Relaxed structures from a DFT study of the gas-phase insertion SiH3N(CH3)2 + SiH2 → CH3N(CH3)SiH2SiH3

They can include metastable forms and fragments. Learned potentials proposed many of the starting structures.

The reactants' complex (2 C, 11 H, 1 N and 2 Si atoms, singlet), relaxed in ωB97X-D3(BJ):
16
pbc="F F F"
C 1.232 0.64 0.78
H 1.308 1.691 0.451
H 0.965 0.608 1.845
H 2.203 0.139 0.651
N 0.208 -0.085 -0.004
C 0.588 -0.133 -1.432
H 1.501 -0.74 -1.539
H -0.215 -0.612 -2.008
H 0.77 0.881 -1.823
Si -1.409 0.662 0.218
H -1.628 0.905 1.656
H -2.442 -0.17 -0.421
H -1.334 1.978 -0.483
Si 0.113 -1.967 0.695
H -0.896 -1.5 1.75
H -0.964 -2.297 -0.334
